Relaxed structures: FrLiWO4

One point defect at a time was put into FrLiWO4: Li vacancy; W vacancy; Fr vacancy. The perfect cell has 28 atoms. Its lattice was held, and the atoms relaxed.

A neutral Li vacancy in FrLiWO4 (I-4), 28-atom cell, spin-polarized, relaxed in r2SCAN (VASP):
{"group": "I-4", "cell": {"a": 8.459, "c": 16.729}, "sites": [["Fr", "8g", 0.2114, 0.7674, 0.1148], ["Li", "2b", 0, 0, 0.5], ["Li", "2c", 0, 0.5, 0.25], ["Li", "2d", 0, 0.5, 0.75], ["O", "8g", 0.0692, 0.318, 0.6893], ["O", "8g", 0.0823, 0.8425, 0.4336], ["O", "8g", 0.1166, 0.8149, 0.929], ["O", "8g", 0.1226, 0.3458, 0.1954], ["W", "8g", 0.2278, 0.2347, 0.6319]]}

A neutral Li vacancy in FrLiWO4 (I-4), 28-atom cell, spin-polarized, relaxed in PBEsol (VASP):
{"group": "I-4", "cell": {"a": 8.42, "c": 16.59}, "sites": [["Fr", "8g", 0.215, 0.767, 0.114], ["Li", "2b", 0, 0, 0.5], ["Li", "2c", 0, 0.5, 0.25], ["Li", "2d", 0, 0.5, 0.75], ["O", "8g", 0.0683, 0.3139, 0.6899], ["O", "8g", 0.078, 0.8358, 0.4331], ["O", "8g", 0.1113, 0.8073, 0.9315], ["O", "8g", 0.1136, 0.3364, 0.1946], ["W", "8g", 0.2297, 0.2358, 0.6312]]}

A neutral W vacancy in FrLiWO4 (I-4), 28-atom cell, spin-polarized, relaxed in r2SCAN (VASP) (doubtful: the cell's symmetry or starting geometry may have kept it from a lower structure):
{"group": "I-4", "cell": {"a": 8.459, "c": 16.729}, "sites": [["Fr", "4e", 0, 0, 0.2377], ["Fr", "4f", 0, 0.5, 0.5001], ["Li", "8g", 0.2362, 0.7627, 0.1191], ["O", "8g", 0.0875, 0.0893, 0.9558], ["O", "8g", 0.0978, 0.6412, 0.1875], ["O", "8g", 0.1045, 0.3636, 0.8125], ["O", "8g", 0.1214, 0.1252, 0.4392], ["W", "2b", 0, 0, 0.5], ["W", "2c", 0, 0.5, 0.25], ["W", "2d", 0, 0.5, 0.75]]}

A neutral W vacancy in FrLiWO4 (I-4), 28-atom cell, spin-polarized, relaxed in PBEsol (VASP) (doubtful: the cell's symmetry or starting geometry may have kept it from a lower structure):
{"group": "I-4", "cell": {"a": 8.42, "c": 16.59}, "sites": [["Fr", "4e", 0, 0, 0.2347], ["Fr", "4f", 0, 0.5, 0.5002], ["Li", "8g", 0.2349, 0.7649, 0.1183], ["O", "8g", 0.086, 0.0899, 0.956], ["O", "8g", 0.096, 0.6433, 0.1869], ["O", "8g", 0.0972, 0.3574, 0.8131], ["O", "8g", 0.1239, 0.8759, 0.5612], ["W", "2b", 0, 0, 0.5], ["W", "2c", 0, 0.5, 0.25], ["W", "2d", 0, 0.5, 0.75]]}

A neutral Fr vacancy in FrLiWO4 (I-4), 28-atom cell, spin-polarized, relaxed in r2SCAN (VASP):
{"group": "I-4", "cell": {"a": 8.459, "c": 16.729}, "sites": [["Fr", "2b", 0, 0, 0.5], ["Fr", "2c", 0, 0.5, 0.25], ["Fr", "2d", 0, 0.5, 0.75], ["Li", "8g", 0.2403, 0.2434, 0.1225], ["O", "8g", 0.0963, 0.6424, 0.4381], ["O", "8g", 0.0993, 0.6376, 0.9365], ["O", "8g", 0.1022, 0.1391, 0.6831], ["O", "8g", 0.1043, 0.1414, 0.196], ["W", "4e", 0, 0, 0.2552], ["W", "4f", 0, 0.5, 0.5003]]}

A neutral Fr vacancy in FrLiWO4 (I-4), 28-atom cell, spin-polarized, relaxed in PBEsol (VASP):
{"group": "I-4", "cell": {"a": 8.42, "c": 16.59}, "sites": [["Fr", "2b", 0, 0, 0.5], ["Fr", "2c", 0, 0.5, 0.25], ["Fr", "2d", 0, 0.5, 0.75], ["Li", "8g", 0.2395, 0.2434, 0.1223], ["O", "8g", 0.0876, 0.6492, 0.4379], ["O", "8g", 0.09, 0.6447, 0.9355], ["O", "8g", 0.0938, 0.1466, 0.6821], ["O", "8g", 0.0949, 0.1493, 0.1963], ["W", "4e", 0, 0, 0.2559], ["W", "4f", 0, 0.5, 0.5008]]}
